Relaxed structures: Fm-3m LuN(100) on Fd-3m Si(111)

6 cells of LuN(100) on 5 of Si(111), with [01-1] along [1-21]; the film is strained by −0.3% and −4.0% in the plane and +0.8% along its normal. The learned potential PET-MAD placed the film on the substrate, for up to three pairs of terminations. DFT then relaxed up to 6 Å on each side of the interface, with the rest of the substrate held and the rest of the film rigid, and the same atoms of each slab alone.

The interface (5 H, 60 Lu, 60 N and 80 Si atoms), relaxed in r2SCAN+rVV10:
205
Lattice="0 6.6516 0 -9.6007 -3.3258 0 0 0 61.44" pbc="T T F"
H -9.589 -3.32 6.878
H -7.669 0.006 6.878
H -3.829 0.006 6.878
H -5.749 3.332 6.878
H -1.909 3.332 6.878
Si -9.592 -3.322 8.372
Si -7.672 0.004 8.372
Si -3.832 0.004 8.372
Si -5.752 3.33 8.372
Si -1.911 3.33 8.372
Si -7.673 -2.215 9.128
Si -9.593 1.111 9.128
Si -5.753 1.111 9.128
Si -1.913 1.111 9.128
Si -3.833 4.437 9.128
Si -7.671 -2.214 11.477
Si -9.591 1.112 11.477
Si -5.751 1.112 11.477
Si -1.911 1.112 11.477
Si -3.831 4.438 11.477
Si -9.591 -1.106 12.256
Si -5.751 -1.106 12.256
Si -7.671 2.22 12.256
Si -3.831 2.22 12.256
Si -1.911 5.546 12.256
Si -5.76 -1.109 14.603
Si -7.681 2.217 14.603
Si -3.84 2.217 14.603
Si 0 2.217 14.603
Si -1.92 5.543 14.603
Si -7.681 0 15.387
Si -3.84 0 15.387
Si 0 0 15.387
Si -5.76 3.326 15.387
Si -1.92 3.326 15.387
Si -7.681 0 17.739
Si -3.84 0 17.739
Si 0 0 17.739
Si -5.76 3.326 17.739
Si -1.92 3.326 17.739
Si -7.681 -2.217 18.523
Si -5.76 1.109 18.523
Si -1.92 1.109 18.523
Si -3.84 4.434 18.523
Si 0 4.434 18.523
Si -7.681 -2.217 20.874
Si -5.76 1.109 20.874
Si -1.92 1.109 20.874
Si -3.84 4.434 20.874
Si 0 4.434 20.874
Si -5.76 -1.109 21.658
Si -7.681 2.217 21.658
Si -3.84 2.217 21.658
Si 0 2.217 21.658
Si -1.92 5.543 21.658
Si -5.76 -1.109 24.01
Si -7.681 2.217 24.01
Si -3.84 2.217 24.01
Si 0 2.217 24.01
Si -1.92 5.543 24.01
Si -7.681 0 24.794
Si -3.84 0 24.794
Si 0 0 24.794
Si -5.76 3.326 24.794
Si -1.92 3.326 24.794
Si -7.683 -0.005 27.144
Si -0.05 0.028 27.124
Si -5.716 3.353 27.124
Si -3.855 -0.006 27.164
Si -1.911 3.321 27.163
Si -7.683 -2.265 27.823
Si -9.588 1.152 27.881
Si -5.778 1.151 27.881
Si -1.978 1.114 27.997
Si -3.788 4.439 27.996
Si -7.687 -2.179 30.118
Si -9.547 1.182 30.215
Si -5.829 1.182 30.216
Si -1.999 1.221 30.379
Si -3.774 4.546 30.377
Si -9.572 -1.048 30.863
Si -5.799 -1.049 30.863
Si -7.687 2.323 31.208
Si -4.052 2.326 31.238
Si -1.721 5.652 31.238
N -7.689 2.367 33.019
N -4.428 2.363 33.02
N -1.349 5.688 33.02
Lu -9.302 -2.493 33.3
Lu -9.309 0.602 33.27
Lu -6.066 0.603 33.274
Lu -6.08 4.158 33.299
N -7.688 -0.947 33.539
Lu -2.881 0.709 33.467
Lu -2.896 4.035 33.466
N -4.415 -0.931 33.564
N -1.362 2.392 33.563
N -9.294 -2.646 35.649
Lu -7.689 -0.94 35.731
N -2.887 0.719 35.716
N -9.292 0.756 35.663
N -6.086 0.756 35.66
Lu -7.689 2.375 35.733
N -6.083 4.006 35.653
N -2.889 4.045 35.712
Lu -4.503 -0.946 35.756
Lu -4.501 2.376 35.812
Lu -1.274 2.382 35.755
Lu -1.276 5.703 35.812
Lu -9.289 -2.608 38.103
N -7.689 -0.945 38.103
N -4.488 -0.945 38.103
Lu -9.289 0.718 38.103
Lu -6.088 0.718 38.103
Lu -2.888 0.718 38.103
N -7.689 2.381 38.103
N -4.488 2.381 38.103
N -1.288 2.381 38.103
Lu -6.088 4.044 38.103
Lu -2.888 4.044 38.103
N -1.288 5.707 38.103
N -9.289 -2.608 40.48
Lu -7.689 -0.945 40.48
Lu -4.488 -0.945 40.48
N -9.289 0.718 40.48
N -6.088 0.718 40.48
N -2.888 0.718 40.48
Lu -7.689 2.381 40.48
Lu -4.488 2.381 40.48
Lu -1.288 2.381 40.48
N -6.088 4.044 40.48
N -2.888 4.044 40.48
Lu -1.288 5.707 40.48
Lu -9.289 -2.608 42.858
N -7.689 -0.945 42.858
N -4.488 -0.945 42.858
Lu -9.289 0.718 42.858
Lu -6.088 0.718 42.858
Lu -2.888 0.718 42.858
N -7.689 2.381 42.858
N -4.488 2.381 42.858
N -1.288 2.381 42.858
Lu -6.088 4.044 42.858
Lu -2.888 4.044 42.858
N -1.288 5.707 42.858
N -9.289 -2.608 45.235
Lu -7.689 -0.945 45.235
Lu -4.488 -0.945 45.235
N -9.289 0.718 45.235
N -6.088 0.718 45.235
N -2.888 0.718 45.235
Lu -7.689 2.381 45.235
Lu -4.488 2.381 45.235
Lu -1.288 2.381 45.235
N -6.088 4.044 45.235
N -2.888 4.044 45.235
Lu -1.288 5.707 45.235
Lu -9.289 -2.608 47.613
N -7.689 -0.945 47.613
N -4.488 -0.945 47.613
Lu -9.289 0.718 47.613
Lu -6.088 0.718 47.613
Lu -2.888 0.718 47.613
N -7.689 2.381 47.613
N -4.488 2.381 47.613
N -1.288 2.381 47.613
Lu -6.088 4.044 47.613
Lu -2.888 4.044 47.613
N -1.288 5.707 47.613
N -9.289 -2.608 49.99
Lu -7.689 -0.945 49.99
Lu -4.488 -0.945 49.99
N -9.289 0.718 49.99
N -6.088 0.718 49.99
N -2.888 0.718 49.99
Lu -7.689 2.381 49.99
Lu -4.488 2.381 49.99
Lu -1.288 2.381 49.99
N -6.088 4.044 49.99
N -2.888 4.044 49.99
Lu -1.288 5.707 49.99
Lu -9.287 -2.608 52.345
Lu -9.287 0.718 52.345
Lu -6.086 0.718 52.345
Lu -2.886 0.718 52.345
Lu -6.086 4.044 52.345
Lu -2.886 4.044 52.345
N -7.688 -0.943 52.362
N -4.487 -0.943 52.362
N -7.688 2.383 52.362
N -4.487 2.383 52.362
N -1.287 2.383 52.362
N -1.287 5.709 52.362
N -9.286 -2.607 54.66
Lu -7.687 -0.944 54.669
Lu -4.486 -0.945 54.669
N -9.286 0.719 54.66
N -6.086 0.719 54.66
N -2.886 0.719 54.66
Lu -7.687 2.381 54.669
Lu -4.486 2.381 54.669
Lu -1.286 2.381 54.669
N -6.086 4.045 54.66
N -2.886 4.045 54.66
Lu -1.286 5.707 54.669

The strained slab of Fm-3m LuN(100) alone (60 Lu and 60 N atoms), relaxed in r2SCAN+rVV10:
120
Lattice="0 6.6516 0 -9.6007 -3.3258 0 0 0 34.56" pbc="T T F"
Lu -9.292 -2.586 6.642
Lu -9.292 0.74 6.642
Lu -6.092 0.74 6.642
Lu -2.892 0.74 6.642
Lu -6.092 4.066 6.642
Lu -2.892 4.066 6.642
N -7.692 -0.922 6.673
N -4.492 -0.922 6.673
N -7.692 2.403 6.673
N -4.492 2.403 6.673
N -1.292 2.403 6.673
N -1.292 5.729 6.673
N -9.292 -2.585 8.951
Lu -7.692 -0.923 8.965
Lu -4.492 -0.923 8.965
N -9.292 0.741 8.951
N -6.092 0.74 8.951
N -2.892 0.741 8.951
Lu -7.692 2.403 8.965
Lu -4.492 2.403 8.965
Lu -1.292 2.403 8.965
N -6.092 4.066 8.951
N -2.892 4.066 8.951
Lu -1.292 5.729 8.965
Lu -9.292 -2.586 11.337
N -7.692 -0.923 11.337
N -4.492 -0.923 11.337
Lu -9.292 0.74 11.337
Lu -6.092 0.74 11.337
Lu -2.892 0.74 11.337
N -7.692 2.403 11.337
N -4.492 2.403 11.337
N -1.292 2.403 11.337
Lu -6.092 4.066 11.337
Lu -2.892 4.066 11.337
N -1.292 5.729 11.337
N -9.292 -2.586 13.714
Lu -7.692 -0.923 13.714
Lu -4.492 -0.923 13.714
N -9.292 0.74 13.714
N -6.092 0.74 13.714
N -2.892 0.74 13.714
Lu -7.692 2.403 13.714
Lu -4.492 2.403 13.714
Lu -1.292 2.403 13.714
N -6.092 4.066 13.714
N -2.892 4.066 13.714
Lu -1.292 5.729 13.714
Lu -9.292 -2.586 16.092
N -7.692 -0.923 16.092
N -4.492 -0.923 16.092
Lu -9.292 0.74 16.092
Lu -6.092 0.74 16.092
Lu -2.892 0.74 16.092
N -7.692 2.403 16.092
N -4.492 2.403 16.092
N -1.292 2.403 16.092
Lu -6.092 4.066 16.092
Lu -2.892 4.066 16.092
N -1.292 5.729 16.092
N -9.292 -2.586 18.469
Lu -7.692 -0.923 18.469
Lu -4.492 -0.923 18.469
N -9.292 0.74 18.469
N -6.092 0.74 18.469
N -2.892 0.74 18.469
Lu -7.692 2.403 18.469
Lu -4.492 2.403 18.469
Lu -1.292 2.403 18.469
N -6.092 4.066 18.469
N -2.892 4.066 18.469
Lu -1.292 5.729 18.469
Lu -9.292 -2.586 20.847
N -7.692 -0.923 20.847
N -4.492 -0.923 20.847
Lu -9.292 0.74 20.847
Lu -6.092 0.74 20.847
Lu -2.892 0.74 20.847
N -7.692 2.403 20.847
N -4.492 2.403 20.847
N -1.292 2.403 20.847
Lu -6.092 4.066 20.847
Lu -2.892 4.066 20.847
N -1.292 5.729 20.847
N -9.292 -2.586 23.224
Lu -7.692 -0.923 23.224
Lu -4.492 -0.923 23.224
N -9.292 0.74 23.224
N -6.092 0.74 23.224
N -2.892 0.74 23.224
Lu -7.692 2.403 23.224
Lu -4.492 2.403 23.224
Lu -1.292 2.403 23.224
N -6.092 4.066 23.224
N -2.892 4.066 23.224
Lu -1.292 5.729 23.224
Lu -9.29 -2.586 25.579
N -7.691 -0.921 25.596
N -4.491 -0.921 25.596
Lu -9.29 0.74 25.579
Lu -6.09 0.74 25.579
Lu -2.89 0.74 25.579
N -7.691 2.405 25.596
N -4.491 2.405 25.596
N -1.291 2.405 25.596
Lu -6.09 4.066 25.579
Lu -2.89 4.066 25.579
N -1.291 5.731 25.596
N -9.29 -2.585 27.894
Lu -7.69 -0.922 27.903
Lu -4.49 -0.922 27.903
N -9.29 0.741 27.894
N -6.09 0.741 27.894
N -2.889 0.741 27.894
Lu -7.69 2.403 27.903
Lu -4.49 2.403 27.903
Lu -1.29 2.403 27.903
N -6.09 4.067 27.894
N -2.889 4.067 27.894
Lu -1.29 5.729 27.903
